Relaxed surfaces of TiNb4S4 (C2/m)

Miller indices refer to the conventional cell with roughly a = 13.6 Å, b = 3.3 Å, c = 13.5 Å, beta = 89.8°. A slab's termination, or an adsorbate's site, needn't be the most stable one. Unless it was free, the lattice is the bulk crystal's, which may come from another functional.

A (100) slab (16 Nb, 16 S and 4 Ti atoms), relaxed in RPBE:
36
Lattice="3.3723 0 0 0 13.6983 0 0 0 26.2372" pbc="T T F"
S 0 4.745 7.327
S 1.686 11.627 7.422
Nb 1.686 2.883 7.639
Nb 0 9.74 7.68
S 1.686 7.882 8.173
S 0 1.057 8.28
Nb 1.686 5.606 9.169
Ti 0 12.497 9.187
Nb 0 3.386 9.671
Nb 1.686 10.28 9.701
Ti 1.686 1.138 10.145
Nb 0 8.017 10.163
S 0 5.67 11.104
S 1.686 12.533 11.056
S 0 1.926 11.911
Nb 1.686 3.858 11.977
S 1.686 8.803 11.966
Nb 0 10.744 11.982
Nb 0 2.955 14.255
S 1.686 4.895 14.271
Nb 1.686 9.84 14.261
S 0 11.772 14.327
S 0 8.029 15.133
S 1.686 1.165 15.181
Nb 0 5.682 16.075
Ti 1.686 12.56 16.092
Nb 1.686 3.418 16.536
Nb 0 10.313 16.566
Ti 0 1.201 17.05
Nb 1.686 8.092 17.068
S 0 12.642 17.957
S 1.686 5.816 18.064
Nb 0 3.958 18.557
Nb 1.686 10.816 18.598
S 1.686 2.072 18.816
S 0 8.953 18.911

A (100) slab with H added as an adsorbate (1 H, 32 Nb, 32 S and 8 Ti atoms), relaxed in RPBE with the first 36 atoms held:
73
Lattice="6.7445 0 0 0 13.6983 0 0 0 26.2372" pbc="T T F"
S 0 4.745 6.077
S 3.372 4.745 6.077
S 1.686 11.627 6.172
S 5.058 11.627 6.172
Nb 1.686 2.883 6.389
Nb 5.058 2.883 6.389
Nb 0 9.74 6.43
Nb 3.372 9.74 6.43
S 1.686 7.882 6.923
S 5.058 7.882 6.923
S 0 1.057 7.03
S 3.372 1.057 7.03
Nb 1.686 5.606 7.919
Nb 5.058 5.606 7.919
Ti 0 12.497 7.937
Ti 3.372 12.497 7.937
Nb 0 3.386 8.421
Nb 3.372 3.386 8.421
Nb 1.686 10.28 8.451
Nb 5.058 10.28 8.451
Ti 1.686 1.138 8.895
Ti 5.058 1.138 8.895
Nb 0 8.017 8.913
Nb 3.372 8.017 8.913
S 1.686 12.533 9.806
S 5.058 12.533 9.806
S 0 5.67 9.854
S 3.372 5.67 9.854
S 0 1.926 10.661
S 3.372 1.926 10.661
Nb 1.686 3.858 10.727
Nb 5.058 3.858 10.727
S 1.686 8.803 10.716
S 5.058 8.803 10.716
Nb 0 10.744 10.732
Nb 3.372 10.744 10.732
Nb 3.376 2.956 13.003
Nb 6.741 2.956 13.003
S 1.686 4.889 13.022
S 5.058 4.894 13.026
Nb 1.686 9.847 13.027
Nb 5.058 9.844 13.025
S 0.002 11.772 13.065
S 3.37 11.772 13.065
S 1.686 1.157 13.924
S 5.058 1.163 13.925
S 3.377 8.028 13.888
S 6.74 8.028 13.888
Nb 0.007 5.678 14.833
Nb 3.365 5.678 14.833
Ti 1.686 12.546 14.835
Ti 5.058 12.548 14.826
Nb 1.686 3.409 15.285
Nb 5.058 3.414 15.289
Nb 3.375 10.316 15.316
Nb 6.741 10.316 15.316
Ti 0 1.187 15.795
Ti 3.373 1.187 15.795
Nb 1.686 8.066 15.794
Nb 5.058 8.097 15.828
S 3.377 12.622 16.689
S 6.74 12.622 16.689
S 1.686 5.809 16.823
S 5.058 5.807 16.807
Nb 0.009 3.94 17.307
Nb 3.363 3.94 17.307
Nb 5.058 10.829 17.357
S 1.686 2.042 17.547
Nb 1.686 10.853 17.482
S 5.058 2.056 17.552
S 0.013 8.97 17.638
S 3.359 8.97 17.638
H 1.686 11.771 19.062

A (100) slab with H added as an adsorbate (1 H, 32 Nb, 32 S and 8 Ti atoms), relaxed in RPBE with the first 36 atoms held:
73
Lattice="6.7445 0 0 0 13.6983 0 0 0 26.2372" pbc="T T F"
S 0 4.745 6.077
S 3.372 4.745 6.077
S 1.686 11.627 6.172
S 5.058 11.627 6.172
Nb 1.686 2.883 6.389
Nb 5.058 2.883 6.389
Nb 0 9.74 6.43
Nb 3.372 9.74 6.43
S 1.686 7.882 6.923
S 5.058 7.882 6.923
S 0 1.057 7.03
S 3.372 1.057 7.03
Nb 1.686 5.606 7.919
Nb 5.058 5.606 7.919
Ti 0 12.497 7.937
Ti 3.372 12.497 7.937
Nb 0 3.386 8.421
Nb 3.372 3.386 8.421
Nb 1.686 10.28 8.451
Nb 5.058 10.28 8.451
Ti 1.686 1.138 8.895
Ti 5.058 1.138 8.895
Nb 0 8.017 8.913
Nb 3.372 8.017 8.913
S 1.686 12.533 9.806
S 5.058 12.533 9.806
S 0 5.67 9.854
S 3.372 5.67 9.854
S 0 1.926 10.661
S 3.372 1.926 10.661
Nb 1.686 3.858 10.727
Nb 5.058 3.858 10.727
S 1.686 8.803 10.716
S 5.058 8.803 10.716
Nb 0 10.744 10.732
Nb 3.372 10.744 10.732
Nb 0 2.943 13.013
Nb 3.372 2.941 13.011
S 1.687 4.881 13.024
S 5.057 4.881 13.024
Nb 1.736 9.827 13.042
Nb 5.009 9.827 13.042
S 0 11.741 13.079
S 3.372 11.789 13.061
S 3.372 8.014 13.845
S 1.695 1.152 13.943
S 5.05 1.152 13.943
S 0 8.012 13.891
Nb 0 5.671 14.832
Nb 3.372 5.679 14.824
Ti 1.71 12.53 14.852
Ti 5.035 12.53 14.852
Nb 1.695 3.411 15.293
Nb 5.05 3.411 15.293
Nb 0 10.274 15.297
Nb 3.372 10.335 15.314
Ti 0 1.213 15.797
Ti 3.372 1.169 15.826
Nb 1.72 8.095 15.811
Nb 5.024 8.095 15.811
S 0 12.701 16.628
S 1.691 5.81 16.815
S 5.053 5.81 16.815
S 3.372 12.537 16.779
Nb 0 3.947 17.31
Nb 3.372 3.947 17.313
Nb 1.427 10.851 17.486
Nb 5.317 10.851 17.486
S 1.686 2.059 17.565
S 5.059 2.059 17.565
S 0 8.76 17.602
S 3.372 9.137 17.647
H 0 11.168 18.914

A (100) slab (32 Nb, 32 S and 8 Ti atoms), relaxed in RPBE with the first 36 atoms held:
72
Lattice="6.7445 0 0 0 13.6983 0 0 0 26.2372" pbc="T T F"
S 0 4.745 6.077
S 3.372 4.745 6.077
S 1.686 11.627 6.172
S 5.058 11.627 6.172
Nb 1.686 2.883 6.389
Nb 5.058 2.883 6.389
Nb 0 9.74 6.43
Nb 3.372 9.74 6.43
S 1.686 7.882 6.923
S 5.058 7.882 6.923
S 0 1.057 7.03
S 3.372 1.057 7.03
Nb 1.686 5.606 7.919
Nb 5.058 5.606 7.919
Ti 0 12.497 7.937
Ti 3.372 12.497 7.937
Nb 0 3.386 8.421
Nb 3.372 3.386 8.421
Nb 1.686 10.28 8.451
Nb 5.058 10.28 8.451
Ti 1.686 1.138 8.895
Ti 5.058 1.138 8.895
Nb 0 8.017 8.913
Nb 3.372 8.017 8.913
S 1.686 12.533 9.806
S 5.058 12.533 9.806
S 0 5.67 9.854
S 3.372 5.67 9.854
S 0 1.926 10.661
S 3.372 1.926 10.661
Nb 1.686 3.858 10.727
Nb 5.058 3.858 10.727
S 1.686 8.803 10.716
S 5.058 8.803 10.716
Nb 0 10.744 10.732
Nb 3.372 10.744 10.732
Nb 3.374 2.966 13.003
Nb 6.742 2.966 13.003
S 1.686 4.902 13.018
S 5.058 4.904 13.021
Nb 1.686 9.855 13.01
Nb 5.058 9.854 13.009
S -0.001 11.782 13.074
S 3.373 11.782 13.074
S 1.686 1.173 13.928
S 5.058 1.177 13.932
S 0.001 8.039 13.885
S 3.372 8.039 13.885
Nb 0.006 5.691 14.825
Nb 3.366 5.691 14.825
Ti 1.686 12.567 14.839
Ti 5.058 12.568 14.84
Nb 1.686 3.425 15.284
Nb 5.058 3.432 15.288
Nb 0 10.324 15.317
Nb 3.373 10.324 15.317
Ti 3.373 1.213 15.802
Ti 6.744 1.213 15.802
Nb 1.686 8.105 15.815
Nb 5.058 8.103 15.814
S 0 12.652 16.705
S 3.372 12.652 16.705
S 1.686 5.835 16.814
S 5.058 5.822 16.807
Nb 0.012 3.97 17.305
Nb 3.36 3.97 17.305
Nb 1.686 10.828 17.351
Nb 5.058 10.828 17.351
S 1.686 2.072 17.562
S 5.058 2.089 17.565
S 3.373 8.968 17.661
S 6.743 8.968 17.661
